Computed properties of Y2Fe3Al (P63/mmc)

The starting structure is a guess, made by putting other elements into a known structure and scaling its cell.

Our DFT code relaxed the cell in r2SCAN, with our DFT code's soft PAW datasets, plane waves to 500 eV, Gaussian smearing of 0.1 eV. That geometry also served for the hybrid HSE06 (our DFT code) and PBEsol+SOC (VASP). A copy was also relaxed with PBEsol (our DFT code).

Computing times, on virtual CPUs of a shared AMD EPYC server
Method | k-points | One run
r2SCAN (our DFT code) | 7×7×4 | 95 s on 1 CPU
r2SCAN (VASP) | 7×7×4 | not given
PBEsol (our DFT code) | 7×7×4 | 53 s on 1 CPU
PBEsol+SOC (VASP) | 7×7×4 | not given
r2SCAN+rVV10 (our DFT code) | 7×7×4 | 60 s on 1 CPU
HSE06 (our DFT code) | 7×7×4 | 66 s on 16 CPUs
PBEsol+DMFT (w2dynamics) | 8×8×4 | not given
One run is the wall time to compute the 12-atom cell from scratch, at fixed geometry with those k-points, plus any analysis of its bands, orbitals and charges, which differs between methods. DMFT's k-points and times are for primitive cells, which can have fewer atoms, and one run covers its bands and all the iterations of its loop.

r2SCAN tends to overstate a metal's moments. HSE06 tends to make a metal's bands too wide and its moments too large, so a GGA is often nearer to measurement. The density of states is a broadened average over interpolated bands, and can be 20% or more from the value at the Fermi level itself. Bulk Y2Fe3Al was computed with parallel spins. At its relaxed geometry under PBEsol, the lower of two antiparallel starts ends within 15 meV per magnetic atom, so the true order is left open. That test may not hold for r2SCAN, which finds much larger moments.

The crystal is hexagonal, P63/mmc (No. 194), with a = 5.296 Å, c = 8.756 Å. Its sites are Al 2a (0, 0, 0); Fe 6h (0.3465, 0.1733, 1/4); Y 4f (1/3, 2/3, 0.065).

At 0 K, PBEsol finds no imaginary vibration at the zone centre.

Formation energy (eV/atom): r2SCAN gives −0.092, PBEsol gives −0.184
Spin moment per atom (μB): r2SCAN gives 0.97, HSE06 gives 1.19, PBEsol gives 0.65, PBEsol+SOC gives 0.77
Volume per atom (Å³): r2SCAN gives 17.72, PBEsol gives 15.94
Bulk modulus (GPa): PBEsol gives 110
Density of states within 0.4 eV of E_F (states/eV per atom): r2SCAN gives 1.05, HSE06 gives 0.61, PBEsol gives 0.99, PBEsol+SOC gives 1.14
Shear modulus (GPa): PBEsol gives 45
Debye temperature from elasticity (K): PBEsol gives 350
Highest phonon at Γ (cm⁻¹): PBEsol gives 304

It has no band gap in r2SCAN. It has none in HSE06 either. Dynamical mean-field theory (PBEsol+DMFT in w2dynamics; U = 6.6 eV and J = 0.82 eV on Fe d) describes the paramagnet at 600 K. Such results depend on U and J. The paramagnet is a metal whose quasiparticles are damped, so its mass enhancement is rough. It has a mass enhancement of 3.8 and unscreened d moments of up to 1.6 μB.